Relaxed point defects in Mg2BN2Cl (C2/c)

Each is one defect in a periodic cell, named by the atoms that it adds and removes. Nearby atoms may have rearranged, and its site needn't be the most stable one. Unless it was free, the lattice is the bulk crystal's, which may come from another functional.

Mg in place of one N atom (B12Cl12Mg25N23, charge -1), loosely relaxed in r2SCAN:
72
Lattice="-6.7283 3.244 6.1534 9.0378 6.488 -0.0697 -6.8283 6.488 -6.0489" pbc="T T T"
Mg -4.723 6.996 -5.155
Mg -0.413 10.341 -5.129
N 0.337 12.306 -4.97
N -4.172 9.015 -4.943
B 1.636 12.196 -4.685
B -2.901 9.053 -4.525
N -6.108 5.775 -4.283
N -1.629 9.047 -4.11
Mg 3.662 10.322 -4.102
Mg -0.845 7.103 -4.019
Mg -5.393 10.262 -3.807
Mg -1.006 13.421 -3.83
Mg -7.153 7.759 -3.316
Mg -1.482 9.125 -2.032
N 3.743 10.351 -2.033
Mg -5.9 12.485 -1.985
N -0.76 7.173 -1.935
Mg -10.297 9.085 -1.885
N -0.46 13.68 -1.858
Cl 0.695 4.036 -1.773
Mg -6.274 5.686 -1.843
N -5.183 10.588 -1.754
B -4.019 3.913 -1.57
Cl 5.006 7.28 -1.558
Cl -3.803 13.718 -1.61
B 0.502 7.134 -1.499
Cl -4.093 7.244 -1.414
Cl 0.548 10.347 -1.444
B -3.908 10.515 -1.384
B -8.066 7.194 -1.324
Cl -8.591 10.78 -1.216
N -2.761 3.987 -1.139
N 1.768 7.136 -1.073
Mg -2.082 5.943 -0.98
Mg 2.593 9.036 -0.974
Mg -6.588 9.237 -0.953
N -2.619 10.463 -1.024
Mg -1.704 12.39 -0.911
Cl -0.685 2.576 0.777
Mg -7.343 7.217 0.927
Mg -2.791 3.917 0.957
Mg 1.905 7.043 1.004
Mg -2.5 10.308 1.035
N -1.849 5.786 1.101
N 2.731 8.967 1.109
N -6.344 9.062 1.149
N -1.786 12.254 1.178
Cl 3.915 5.638 1.402
Cl -5.041 5.619 1.483
Cl -5.11 12.267 1.521
B -0.591 5.771 1.55
Cl -0.502 8.951 1.622
B 3.99 8.979 1.567
B -5.076 9.067 1.553
B -0.527 12.281 1.624
Cl -9.57 8.941 1.771
N 0.67 5.731 1.997
N -3.804 9.04 1.972
N -3.779 2.475 2.057
N -8.297 5.792 2.103
Mg -3.116 7.069 2.082
Mg 1.532 10.354 2.07
N -2.891 7.21 4.148
Mg -3.729 9.101 4.059
N 1.642 10.408 4.147
Mg -8.099 5.93 4.172
B -6.119 3.875 4.615
B -1.624 7.219 4.562
N -4.844 3.917 5.007
N -0.363 7.278 5.001
Mg -4.1 5.868 5.141
Mg 0.297 9.238 5.132

Mg in place of one N atom (B12Cl12Mg25N23, charge -3), loosely relaxed in r2SCAN:
72
Lattice="-6.7283 3.244 6.1534 9.0378 6.488 -0.0697 -6.8283 6.488 -6.0489" pbc="T T T"
Mg -4.843 7.167 -5.097
N -3.961 9.126 -5.128
Mg -0.281 10.317 -4.997
N 0.349 12.166 -4.718
B -2.73 9.072 -4.636
N -1.522 8.983 -4.065
Mg 3.519 10.591 -4.119
N -6.197 6.1 -3.973
Mg -0.942 13.49 -3.907
Mg -5.215 10.32 -3.84
B 1.362 12.501 -3.728
Mg -6.906 8.152 -3.578
B -8.26 6.897 -2.145
N -0.661 7.068 -2.013
Mg -1.541 9.002 -1.975
N 3.713 10.437 -2.035
Mg -5.883 12.558 -1.973
Mg -6.132 5.9 -1.886
Mg -10.366 9.025 -1.877
N -0.617 13.59 -1.848
Cl 0.645 3.968 -1.662
N -5.131 10.706 -1.706
B -4.037 3.973 -1.632
B 0.593 7.075 -1.572
Cl 5.036 7.263 -1.531
Cl -3.748 7.382 -1.291
Cl -8.54 10.632 -1.291
B -3.875 10.584 -1.318
Cl -3.849 13.788 -1.295
N -2.768 4.025 -1.239
Cl 0.442 10.199 -1.211
N 1.846 7.114 -1.118
Mg -6.456 9.232 -1.124
Mg -1.902 5.842 -0.987
Mg 2.572 9.088 -1.029
N -2.599 10.451 -0.949
Mg -1.779 12.358 -0.852
Cl -1.295 2.1 0.456
Mg -7.224 6.964 0.671
Mg -2.854 3.892 0.913
Mg 1.94 7.047 0.945
N -6.403 8.923 0.994
N -1.775 5.679 1.093
N 2.656 8.987 1.066
Mg -2.664 10.426 1.122
N -1.883 12.366 1.257
B -5.155 8.962 1.48
Cl -4.931 5.641 1.57
B -0.525 5.713 1.568
Cl 3.838 5.698 1.557
Cl -9.639 8.979 1.641
B 3.896 9.008 1.574
B -0.598 12.342 1.614
Cl -0.723 8.92 1.676
Cl -5.033 12.149 1.689
N -8.335 5.772 2.001
N 0.725 5.826 2.022
Mg -2.977 7.107 2.008
N -3.906 9.003 1.96
Mg 1.363 10.267 2.008
N -3.889 2.517 2.09
Mg -7.574 10.257 2.069
Mg -3.65 9.09 4.025
N 1.658 10.315 4.039
Mg -8.158 5.847 4.124
N -2.807 7.207 4.089
B -6.11 3.853 4.531
B -1.568 7.237 4.598
N -4.858 3.925 4.998
Mg -4.038 5.846 5.042
N -0.333 7.284 5.099
Mg 0.524 9.22 5.456

Mg in place of one N atom (B12Cl12Mg25N23, charge +2, atomic moments summing to 0.4 μB), loosely relaxed in r2SCAN:
72
Lattice="-6.7283 3.244 6.1534 9.0378 6.488 -0.0697 -6.8283 6.488 -6.0489" pbc="T T T"
Mg -4.654 6.775 -5.324
Mg -0.402 10.311 -5.099
N 0.401 12.257 -4.994
N -4.286 8.83 -4.801
B 1.653 12.397 -4.575
B -2.97 8.927 -4.466
N -1.69 9.015 -4.127
Mg 3.632 10.333 -4.08
N -6.118 6.02 -4.032
Mg -0.859 7.099 -3.999
Mg -5.829 8.104 -3.259
Mg -10.337 9.141 -2.058
Mg -1.472 9.14 -2.035
N -5.256 10.334 -2.031
N 3.726 10.352 -2.026
Mg -5.983 12.389 -1.999
Mg -1.61 2.514 -1.939
N -0.789 7.184 -1.931
N -0.403 13.714 -1.928
Cl 0.476 3.959 -1.834
Mg -6.314 5.633 -1.812
B -8.109 7.262 -1.644
B -4.048 3.903 -1.52
B 0.48 7.141 -1.502
Cl -4.29 7.2 -1.492
Cl 5.07 7.263 -1.495
B -3.991 10.368 -1.543
Cl 0.527 10.478 -1.533
Cl -3.869 13.666 -1.498
Cl -8.567 10.666 -1.255
N -2.791 3.963 -1.079
N 1.749 7.147 -1.086
N -2.737 10.433 -1.095
Mg -2.053 5.899 -0.981
Mg 2.548 9.053 -1.009
Mg -1.782 12.366 -0.986
Mg -6.642 9.283 -0.838
Mg -2.685 3.915 0.988
Mg 1.865 7.178 0.99
Mg -2.584 10.356 0.99
N -1.859 5.826 1.097
N 2.706 9.047 1.07
N -1.823 12.304 1.091
Cl -0.539 2.677 1.241
N -6.367 9 1.162
Cl 3.864 5.633 1.482
Cl -5.024 5.661 1.506
B -0.598 5.866 1.533
Cl -0.587 8.977 1.519
B 3.97 9.029 1.497
Cl -5.12 12.22 1.546
B -5.081 9.063 1.561
B -0.572 12.293 1.564
Mg -6.966 7.099 1.695
Cl -9.54 8.859 1.758
Mg 1.741 4.184 1.925
N -3.791 2.494 1.968
N 0.664 5.891 1.977
Mg 6.008 7.074 2.028
N -3.826 9.056 1.997
N -8.369 5.737 2.119
Mg -3.065 7.11 2.132
Mg 1.423 10.294 2.073
Mg -3.678 9.158 4.088
N -2.978 7.195 4.234
N 1.594 10.354 4.157
B -6.161 3.832 4.577
B -1.698 7.162 4.631
N -4.866 3.872 4.927
N -0.421 7.174 5.031
Mg -4.239 5.847 5.13
Mg 0.331 9.096 5.121

Mg in place of one N atom (B12Cl12Mg25N23, charge -2, atomic moments summing to 0.4 μB), loosely relaxed in r2SCAN:
72
Lattice="-6.7283 3.244 6.1534 9.0378 6.488 -0.0697 -6.8283 6.488 -6.0489" pbc="T T T"
Mg -4.827 7.038 -5.145
N -4.092 9.043 -5.04
Mg -0.321 10.318 -5.016
N 0.337 12.185 -4.756
B -2.833 9.025 -4.593
N -1.592 8.984 -4.095
Mg 3.52 10.542 -4.109
N -6.206 6.074 -3.984
Mg -0.981 13.473 -3.932
Mg -5.177 10.397 -3.798
B 1.364 12.518 -3.811
Mg -6.846 8.125 -3.502
B -8.268 6.844 -2.136
N -0.678 7.089 -2.015
Mg -1.527 9.021 -1.997
N 3.718 10.44 -2.03
Mg -6.077 5.911 -1.874
Mg -10.367 9.034 -1.915
N -0.599 13.594 -1.886
Cl 0.668 3.996 -1.717
N -5.107 10.744 -1.707
B -4.031 3.963 -1.623
B 0.58 7.093 -1.578
Cl 5.055 7.252 -1.459
Cl -3.8 7.367 -1.342
Cl 0.463 10.241 -1.272
Cl -8.541 10.614 -1.265
B -3.849 10.606 -1.323
Cl -3.823 13.799 -1.313
N -2.762 4.011 -1.226
N 1.834 7.13 -1.126
Mg -6.417 9.294 -1.072
Mg -1.928 5.86 -0.993
Mg 2.571 9.094 -1.023
N -2.577 10.458 -0.958
Mg -1.76 12.37 -0.844
Cl -1.073 2.255 0.51
Mg -7.198 6.97 0.721
Mg -2.832 3.885 0.904
Mg 1.915 7.054 0.935
N -6.388 8.933 1.011
N -1.801 5.701 1.093
N 2.66 8.983 1.071
Mg -2.622 10.394 1.111
N -1.875 12.35 1.258
Cl -4.965 5.634 1.526
B -5.137 8.97 1.495
Cl 3.806 5.649 1.551
B -0.551 5.736 1.564
Cl -9.627 8.936 1.641
B 3.908 9.002 1.554
B -0.591 12.332 1.623
Cl -0.685 8.92 1.673
Cl -5.07 12.167 1.676
N -8.329 5.771 2.01
N 0.705 5.815 2.015
Mg -3.016 7.085 2.043
N -3.886 9.005 1.968
Mg 1.377 10.273 2.021
N -3.868 2.499 2.053
Mg -7.584 10.265 2.066
Mg -3.659 9.09 4.042
Mg -8.14 5.863 4.127
Mg 0.95 6.099 4.072
N -2.835 7.192 4.127
N 1.646 10.327 4.059
B -6.118 3.848 4.535
B -1.585 7.225 4.607
N -4.858 3.911 4.983
Mg -4.085 5.852 5.087
N -0.344 7.279 5.091
Mg 0.49 9.212 5.409

Mg in place of one B atom (B11Cl12Mg25N24, charge -1), loosely relaxed in r2SCAN:
72
Lattice="-6.7283 3.244 6.1534 9.0378 6.488 -0.0697 -6.8283 6.488 -6.0489" pbc="T T T"
Mg -0.421 10.393 -5.125
N 0.462 12.303 -5.092
Mg -4.844 7.098 -5.018
N -4.14 9.061 -4.929
B 1.713 12.301 -4.64
B -2.872 9.068 -4.518
N -6.085 5.776 -4.09
N -1.599 9.028 -4.114
Mg 3.611 10.293 -4.096
Mg -0.883 7.082 -4.013
Mg -5.989 5.853 -2.015
Mg -10.487 9.135 -1.963
Mg -1.431 9.107 -2.043
N 3.775 10.387 -2.018
Mg -5.79 12.419 -1.987
N -0.715 13.653 -1.969
N -0.717 7.149 -1.927
Cl -4.035 7.276 -1.769
N -5.234 10.384 -1.806
Cl 0.556 3.974 -1.569
Cl 5.082 7.217 -1.637
B -3.987 3.852 -1.541
B -8.491 7.143 -1.468
B 0.556 7.113 -1.512
Cl 0.544 10.499 -1.492
B -3.961 10.34 -1.437
Cl -8.508 10.48 -1.409
Cl -3.871 13.788 -1.237
N -2.721 3.874 -1.136
N 1.832 7.153 -1.109
N -2.675 10.375 -1.06
Mg -2.141 5.921 -0.981
N -7.231 7.163 -1.035
Mg 2.542 9.108 -1.026
Mg -1.935 12.329 -0.972
Mg -6.527 9.126 -0.925
Mg -2.543 3.949 0.988
N -2.238 5.901 0.986
Mg 2.284 6.987 0.968
Mg -7.235 7.12 1.048
N 2.786 9.02 1.023
Mg -2.597 10.262 1.011
N -1.883 12.212 1.117
N -6.406 9.024 1.151
Cl 4.291 5.673 1.438
Cl -5.375 5.646 1.528
Mg -0.54 6.512 1.542
Cl -9.572 8.904 1.538
Cl -0.51 8.986 1.527
B 4.043 9.076 1.469
Cl -0.547 2.494 1.558
B -5.145 9.059 1.577
Cl -5.154 12.21 1.628
B -0.626 12.242 1.556
N -3.746 2.589 2.002
N -8.397 5.757 2.03
Mg 6.135 7.173 1.985
N -3.882 9.02 2.002
Mg 1.593 10.38 2.007
Mg 1.462 3.936 2.114
N 1.157 5.887 2.092
Mg -3.39 6.97 2.106
Mg -8.18 5.862 4.086
Mg -3.658 9.114 4.054
N 1.633 10.407 4.095
N -2.95 7.162 4.181
B -6.156 3.913 4.637
B -1.668 7.129 4.565
N -0.393 7.167 4.971
Mg 0.368 9.113 5.05
N -4.901 3.948 5.09
Mg -4.188 5.904 5.212

B in place of one Cl atom (B13Cl11Mg24N24, charge +2), loosely relaxed in r2SCAN:
72
Lattice="-6.7283 3.244 6.1534 9.0378 6.488 -0.0697 -6.8283 6.488 -6.0489" pbc="T T T"
Mg -0.475 10.074 -5.221
Mg -4.702 7.014 -5.084
N 0.607 13.235 -4.984
N -4.174 8.999 -4.94
B -2.907 8.971 -4.52
B 1.8 12.712 -4.537
N -6.073 5.833 -4.062
N -1.641 8.93 -4.107
Mg -0.852 6.998 -3.963
Mg 3.646 10.317 -4.044
Mg -5.04 10.526 -3.94
Mg -1.445 9.111 -2.031
N 3.749 10.433 -1.998
Mg -5.997 12.324 -2.001
Mg -5.956 5.89 -1.917
N -0.725 7.169 -1.908
Mg -10.415 9.201 -1.937
N -5.158 10.431 -1.895
N -0.756 13.676 -1.855
Cl -8.35 10.487 -1.636
Cl -3.977 13.702 -1.647
B -4.01 3.946 -1.54
B 0.545 7.137 -1.5
Cl -3.975 7.28 -1.495
Cl 5.034 7.263 -1.537
Cl 0.531 10.495 -1.528
Cl 0.509 4.01 -1.365
B -8.506 7.167 -1.419
B -3.908 10.388 -1.424
N -2.743 3.997 -1.145
N 1.814 7.17 -1.089
N -7.229 7.207 -1.041
Mg 2.545 9.12 -1.034
N -2.647 10.397 -0.993
Mg -1.988 5.899 -0.937
Mg -6.391 9.114 -0.919
Mg -1.987 12.375 -0.868
B -1.5 1.529 0.695
Mg -2.543 3.742 0.893
Mg 1.882 7.155 0.981
N 2.726 9.05 1.027
N -1.82 5.703 1.14
Mg -7.124 7.155 1.055
Mg -2.481 10.276 1.079
N -6.292 9.058 1.154
N -1.841 12.253 1.186
Cl 4.035 5.57 1.414
B -0.548 5.741 1.545
Cl -9.53 8.913 1.517
B 3.971 9.095 1.493
Cl -5.129 12.346 1.485
Cl -5.151 5.706 1.576
B -5.024 9.048 1.577
B -0.565 12.322 1.584
Cl -0.402 8.951 1.808
N -3.82 2.591 2.047
N -8.328 5.848 2.043
N 0.726 5.77 1.964
N -3.758 8.986 2.006
Mg 1.669 10.53 1.956
Mg -3.099 6.988 2.111
Mg 5.658 7.099 2.224
N 1.656 10.444 4.046
Mg -8.192 5.914 4.137
Mg -3.687 9.115 4.084
N -2.957 7.144 4.199
Mg 0.208 9.074 4.337
B -6.141 3.895 4.602
B -1.696 7.146 4.604
N -0.406 7.226 4.998
N -4.896 3.928 5.087
Mg -4.249 5.907 5.183

B in place of one Cl atom (B13Cl11Mg24N24, charge +4), loosely relaxed in r2SCAN:
72
Lattice="-6.7283 3.244 6.1534 9.0378 6.488 -0.0697 -6.8283 6.488 -6.0489" pbc="T T T"
Mg -0.382 10.444 -5.237
N 0.439 12.706 -5.077
Mg -4.658 7.089 -4.885
N -4.077 9.054 -4.948
B -2.798 9.106 -4.55
B 1.712 12.557 -4.557
N -1.53 9.15 -4.139
N -6.122 5.914 -4.012
Mg -0.762 7.207 -4.045
Mg 3.636 10.392 -4.029
Mg -4.943 10.592 -3.952
N -0.667 7.255 -1.955
Mg -1.453 9.175 -2.04
N 3.812 10.418 -1.983
Mg -6.291 12.049 -1.96
Mg -5.938 5.9 -1.881
Mg -10.458 9.165 -1.903
N -5.153 10.379 -1.915
N -0.737 13.681 -1.9
Cl -4.03 13.771 -1.71
Cl -3.945 7.282 -1.584
Cl -8.364 10.483 -1.634
B -3.95 3.938 -1.515
B 0.591 7.206 -1.524
Cl 0.565 3.962 -1.431
B -8.501 7.164 -1.412
B -3.908 10.407 -1.437
Cl 0.629 10.501 -1.176
N -2.696 3.983 -1.058
N 1.865 7.165 -1.097
Mg -1.921 5.935 -1.014
N -7.24 7.175 -0.98
Cl 5.507 7.247 -0.96
Mg 2.65 9.053 -1.043
N -2.646 10.467 -0.998
Mg -6.348 9.043 -0.95
Mg -1.971 12.421 -0.883
B 7.19 6.833 -0.318
Mg -2.966 4.137 1.002
Mg 1.961 7.074 0.964
N -1.817 5.842 1.086
Mg -7.197 7.265 1.107
N 2.669 9.036 1.098
N -6.301 9.12 1.122
Mg -2.61 10.408 1.071
Mg 1.392 10.589 1.217
N -1.833 12.335 1.194
Cl -5.086 5.723 1.462
Cl 3.949 5.65 1.495
B -0.556 5.812 1.52
Cl -5.119 12.419 1.54
Cl -9.457 8.962 1.575
B -5.043 9.111 1.552
B 3.917 9.106 1.577
B -0.575 12.371 1.627
Cl -0.489 9.08 1.874
N 0.701 5.803 1.991
N -3.789 9.06 2.019
N -3.852 2.629 2.075
N -8.325 5.83 2.09
Mg -3.057 7.125 2.057
Mg 5.759 7.144 2.142
Mg 0.78 8.487 3.845
Mg -8.186 5.93 4.128
Mg -3.986 8.902 4.064
N -2.948 7.148 4.163
B -1.678 7.182 4.553
N 1.448 10.362 4.835
N -0.384 7.206 4.916
B -6.215 3.835 5.056
N -4.92 3.898 5.188
Mg -4.148 5.857 5.196

B in place of one Cl atom (B13Cl11Mg24N24, charge -2, atomic moments summing to 0.8 μB), loosely relaxed in r2SCAN:
72
Lattice="-6.7283 3.244 6.1534 9.0378 6.488 -0.0697 -6.8283 6.488 -6.0489" pbc="T T T"
Mg -0.256 10.427 -5.053
Mg -5.012 7.188 -5.047
N -4.119 9.105 -4.985
N 0.445 12.325 -5.016
B -2.858 9.134 -4.554
B -7.367 6.5 -4.516
N -6.136 5.845 -4.085
Mg -0.861 7.128 -4.052
N -1.586 9.093 -4.127
Mg 3.56 10.424 -4.108
Mg -5.99 5.923 -2.08
Mg -1.466 9.137 -2.052
Mg -10.48 9.169 -2.001
N 3.803 10.431 -1.985
Mg -5.978 12.352 -2.04
N -0.722 7.172 -1.948
N -5.264 10.389 -1.925
N -0.734 13.7 -1.921
Cl 5.082 7.245 -1.708
B -3.967 3.898 -1.491
Cl 0.544 4.018 -1.547
B 0.549 7.141 -1.535
B -3.995 10.39 -1.52
Cl 0.539 10.479 -1.52
Cl -3.995 13.719 -1.534
B -8.504 7.157 -1.435
Cl -3.96 7.263 -1.369
Cl -8.479 10.52 -1.43
N -2.693 3.895 -1.083
N 1.822 7.157 -1.125
N -2.728 10.437 -1.084
Mg -1.977 5.841 -0.967
N -7.247 7.142 -0.981
Mg -6.517 9.091 -0.965
Mg 2.571 9.122 -1.015
Mg -2.007 12.409 -0.994
Mg -2.24 3.592 1.008
Mg 2.018 7.026 0.968
Mg -2.611 10.355 1.01
N -1.819 5.726 1.104
Mg -7.136 7.095 1.082
N -6.354 9.038 1.132
N 2.71 9.02 1.053
N -1.876 12.316 1.093
Cl 4.04 5.791 1.446
Cl -0.586 8.956 1.437
B -0.539 1.819 1.518
B -0.55 5.774 1.518
B -5.086 9.033 1.546
B 3.982 9.088 1.481
B -0.614 12.317 1.531
Cl -5.155 5.742 1.622
Cl -9.57 9.025 1.621
Cl -5.081 12.122 1.589
N 0.719 5.747 1.934
N -3.799 2.613 1.988
Mg 1.132 3.6 2.03
N -8.385 5.774 2.026
Mg 6.136 7.189 1.986
N -3.816 8.988 1.96
Mg 1.439 10.312 2.01
Mg -3.099 7.003 2.07
Mg -3.644 9.121 4.036
Mg -8.188 5.834 4.114
N 1.621 10.387 4.068
N -2.911 7.172 4.15
B -6.16 3.919 4.594
B -1.644 7.157 4.59
N -4.896 3.974 5.022
N -0.381 7.178 5.016
Mg -4.174 5.918 5.161
Mg 0.398 9.151 5.182

B in place of one Cl atom (B13Cl11Mg24N24, charge -4), loosely relaxed in r2SCAN:
72
Lattice="-6.7283 3.244 6.1534 9.0378 6.488 -0.0697 -6.8283 6.488 -6.0489" pbc="T T T"
Mg -5.318 7.406 -5.1
N -4.088 9.148 -5.019
Mg -0.267 10.386 -5.036
N 0.437 12.227 -4.953
B -7.388 6.511 -4.572
B -2.841 9.13 -4.57
N -6.131 5.856 -4.12
Mg -0.863 7.101 -4.052
N -1.579 9.061 -4.11
Mg 3.608 10.468 -4.126
Mg -6.015 5.94 -2.126
Mg -5.97 12.335 -2.064
Mg -1.489 9.121 -2.043
Mg -10.449 9.178 -1.988
N 3.795 10.445 -1.996
N -0.719 7.175 -1.939
N -5.263 10.396 -1.926
N -0.723 13.72 -1.92
Cl 0.625 4.095 -1.726
Cl 5.069 7.206 -1.731
B -3.967 3.923 -1.51
B 0.553 7.152 -1.537
B -3.997 10.402 -1.524
Cl 0.514 10.46 -1.529
Cl -3.979 13.657 -1.49
Mg -1.319 2.426 -1.438
B -8.496 7.163 -1.436
Cl -3.943 7.288 -1.409
Cl -8.471 10.53 -1.284
N -2.706 3.933 -1.093
N 1.829 7.175 -1.14
N -2.728 10.441 -1.085
Mg -1.988 5.836 -0.981
N -7.248 7.121 -0.954
Mg -6.51 9.065 -1.005
Mg 2.561 9.15 -1.025
Mg -1.949 12.398 -0.982
Mg -2.273 3.549 1.023
Mg 2.013 7.028 0.958
N 2.654 9.034 1.036
Mg -2.613 10.38 1.009
N -1.829 5.741 1.088
Mg -7.209 7.13 1.138
N -6.331 9.055 1.11
N -1.847 12.311 1.111
B -0.641 1.86 1.221
Cl 4.023 5.838 1.409
Cl -0.617 8.956 1.407
Cl -5.15 5.779 1.527
B -0.562 5.778 1.507
B -5.071 9.04 1.531
B 3.911 9.118 1.513
Cl -5.044 12.108 1.618
B -0.586 12.296 1.586
Cl -9.475 8.91 1.72
N 0.705 5.765 1.924
Mg 6.34 7.353 1.914
N -3.888 2.67 2.041
Mg 1.021 3.513 1.984
N -3.805 8.994 1.957
Mg 1.402 10.327 2.044
N -8.369 5.745 2.087
Mg -3.101 7.009 2.052
Mg -3.664 9.095 4.037
N 1.657 10.237 4.044
N -2.884 7.161 4.124
B -6.133 3.853 4.583
B -1.621 7.14 4.575
N -4.863 3.987 4.979
N -0.364 7.154 5.014
Mg -4.173 5.924 5.147
Mg 0.427 9.135 5.263

B in place of one Cl atom (B13Cl11Mg24N24, charge +3, atomic moments summing to 0.5 μB), relaxed in r2SCAN:
72
Lattice="-6.7283 3.244 6.1534 9.0378 6.488 -0.0697 -6.8283 6.488 -6.0489" pbc="T T T"
Mg -0.396 10.45 -5.21
N 0.49 12.62 -5.028
Mg -4.638 7.06 -4.92
N -4.082 9.041 -4.945
B -2.804 9.095 -4.544
B 1.758 12.436 -4.522
N -1.539 9.137 -4.126
N -6.056 5.876 -4.009
Mg -0.736 7.2 -4.034
Mg 3.647 10.351 -4.022
Mg -4.966 10.567 -3.952
N -0.683 7.233 -1.952
Mg -1.42 9.172 -2.034
N 3.786 10.432 -1.99
Mg -6.142 12.196 -1.98
Mg -5.945 5.903 -1.877
Mg -10.442 9.195 -1.915
N -5.142 10.409 -1.906
N -0.75 13.695 -1.897
Cl -8.347 10.455 -1.662
Cl -4.156 13.829 -1.713
Cl 5.098 7.197 -1.581
Cl -3.948 7.282 -1.566
B -3.981 3.951 -1.52
B 0.579 7.151 -1.523
Cl 0.466 3.93 -1.353
B -8.516 7.175 -1.402
B -3.893 10.414 -1.438
Cl 0.654 10.471 -1.208
N -2.726 3.996 -1.078
N 1.841 7.114 -1.089
Mg 2.738 8.96 -1.081
Mg -1.927 5.923 -0.995
N -7.251 7.19 -0.973
N -2.627 10.471 -1.012
Mg -6.36 9.082 -0.933
Mg -2.027 12.458 -0.906
B 7.427 7.182 0.025
Mg -2.852 4.027 0.977
Mg 1.911 7.109 0.992
N 2.73 9.028 1.017
N -1.832 5.81 1.107
Mg -7.174 7.248 1.126
N -6.27 9.108 1.145
Mg -2.517 10.36 1.057
Mg 1.457 10.573 1.172
N -1.817 12.325 1.167
Cl -5.131 5.712 1.455
Cl 3.988 5.689 1.461
B -0.564 5.771 1.528
B 3.953 9.102 1.538
Cl -5.125 12.413 1.541
Cl -9.425 8.961 1.563
B -5.005 9.102 1.566
B -0.561 12.341 1.61
Cl -0.371 8.976 1.797
N 0.701 5.752 1.963
N -3.74 9.048 1.997
N -3.835 2.637 2.082
N -8.318 5.788 2.09
Mg -3.121 7.064 2.073
Mg 5.821 7.173 2.116
Mg 0.331 8.816 4.138
Mg -3.671 9.082 4.073
Mg -8.243 5.899 4.159
N -3.008 7.114 4.158
B -1.749 7.092 4.58
N 1.445 10.465 4.949
B -6.218 3.864 5.046
N -0.465 7.152 4.964
N -4.918 3.904 5.169
Mg -4.247 5.902 5.202

B in place of one Cl atom (B13Cl11Mg24N24, charge +1, atomic moments summing to 0.6 μB), loosely relaxed in r2SCAN:
72
Lattice="-6.7283 3.244 6.1534 9.0378 6.488 -0.0697 -6.8283 6.488 -6.0489" pbc="T T T"
Mg -4.784 7.079 -5.062
Mg -0.353 10.373 -5.088
N 0.449 12.763 -5.113
N -4.117 9.04 -4.943
B 1.83 12.817 -4.651
B -2.841 9.057 -4.539
N -6.076 5.819 -4.081
N -1.573 9.063 -4.122
Mg 3.623 10.342 -4.055
Mg -0.824 7.098 -4.033
Mg -5.028 10.552 -3.952
Mg -5.971 5.889 -1.987
Mg -1.445 9.12 -2.03
N 3.772 10.429 -1.998
Mg -6.02 12.35 -1.963
N -0.741 7.158 -1.944
Mg -10.44 9.191 -1.948
N -5.168 10.44 -1.895
N -0.745 13.673 -1.924
Cl -8.348 10.467 -1.7
Cl 5.038 7.25 -1.598
Cl 0.541 10.505 -1.568
Cl -3.988 13.724 -1.552
B -3.993 3.908 -1.525
B 0.529 7.136 -1.531
B -8.503 7.162 -1.46
Cl -3.973 7.247 -1.456
B -3.914 10.4 -1.433
Cl 0.506 4.001 -1.284
N -2.723 3.926 -1.125
N -7.232 7.197 -1.054
N 1.797 7.172 -1.111
Mg 2.543 9.128 -1.038
N -2.651 10.414 -1.011
Mg -1.98 5.854 -0.937
Mg -6.406 9.108 -0.94
Mg -1.978 12.392 -0.9
B -1.319 1.162 0.828
Mg -2.47 3.589 0.91
Mg -7.11 7.143 1.037
Mg 1.813 7.187 0.98
N 2.681 9.065 1.024
N -1.826 5.632 1.14
N -6.297 9.064 1.135
Mg -2.483 10.281 1.063
N -1.85 12.279 1.162
Cl 3.913 5.67 1.426
Cl -9.517 9 1.484
B 3.926 9.117 1.498
Cl -5.124 12.294 1.518
B -0.563 5.714 1.564
Cl -5.164 5.751 1.649
Cl -0.472 8.93 1.627
B -5.029 9.046 1.559
B -0.578 12.336 1.569
N -8.342 5.843 2.032
N 0.706 5.783 1.99
N -3.765 8.986 1.991
Mg 1.533 10.434 1.998
N -3.869 2.604 2.052
Mg -3.085 6.979 2.108
Mg 5.69 7.127 2.12
Mg -8.166 5.888 4.11
Mg -3.677 9.116 4.061
N 1.655 10.435 4.078
N -2.927 7.158 4.199
B -6.128 3.921 4.61
B -1.673 7.17 4.643
Mg 0.299 9.16 4.842
N -4.877 3.955 5.074
N -0.4 7.237 5.073
Mg -4.213 5.915 5.179

B in place of one Cl atom (B13Cl11Mg24N24, charge -1, atomic moments summing to 0.5 μB), relaxed in r2SCAN:
72
Lattice="-6.7283 3.244 6.1534 9.0378 6.488 -0.0697 -6.8283 6.488 -6.0489" pbc="T T T"
Mg -0.259 10.427 -5.082
N 0.462 12.361 -5.05
Mg -4.918 7.134 -5.049
N -4.097 9.076 -4.985
B -2.835 9.121 -4.551
B -7.356 6.491 -4.511
N -6.137 5.861 -4.056
N -1.566 9.095 -4.123
Mg 3.56 10.41 -4.079
Mg -0.85 7.131 -4.032
Mg -5.983 12.34 -2.05
Mg -5.973 5.909 -2.039
Mg -10.501 9.136 -1.992
Mg -1.454 9.147 -2.041
N -5.265 10.368 -1.967
N 3.813 10.428 -1.97
N -0.723 7.175 -1.941
N -0.737 13.676 -1.941
Cl 5.081 7.245 -1.697
Cl -3.998 13.728 -1.559
B -3.963 3.887 -1.464
B 0.549 7.146 -1.532
B -8.507 7.159 -1.454
B -3.997 10.374 -1.542
Cl -8.466 10.481 -1.549
Cl 0.551 10.483 -1.534
Cl 0.518 3.988 -1.435
Cl -3.948 7.237 -1.363
N 1.823 7.166 -1.125
N -2.739 10.434 -1.091
N -2.691 3.885 -1.043
N -7.24 7.186 -1.026
Mg 2.556 9.13 -1.015
Mg -2.01 12.396 -0.992
Mg -1.962 5.845 -0.947
Mg -6.497 9.123 -0.921
Mg 1.995 7.043 0.961
Mg -2.602 10.35 0.999
Mg -2.332 3.66 1.05
N -1.829 5.729 1.128
Mg -7.135 7.103 1.05
N 2.694 9.028 1.057
N -1.887 12.322 1.094
N -6.352 9.044 1.151
Cl 4.011 5.767 1.438
Cl -0.575 8.969 1.45
B -0.553 1.779 1.53
B -0.556 5.782 1.525
B 3.963 9.082 1.484
B -0.62 12.328 1.516
Cl -9.56 9.018 1.594
B -5.083 9.047 1.566
Cl -5.079 12.147 1.569
Cl -5.158 5.751 1.652
N 0.718 5.747 1.923
N -3.817 2.586 1.993
Mg 1.241 3.68 1.981
N -8.387 5.791 2.002
Mg 6.047 7.134 1.983
N -3.813 9.008 1.976
Mg 1.431 10.326 2.014
Mg -3.093 7.036 2.078
Mg -3.638 9.126 4.05
Mg -8.207 5.865 4.07
N 1.611 10.426 4.09
N -2.913 7.17 4.156
B -6.164 3.922 4.6
B -1.644 7.148 4.585
N -4.901 3.949 5.036
N -0.377 7.168 5.003
Mg 0.383 9.137 5.136
Mg -4.161 5.893 5.156
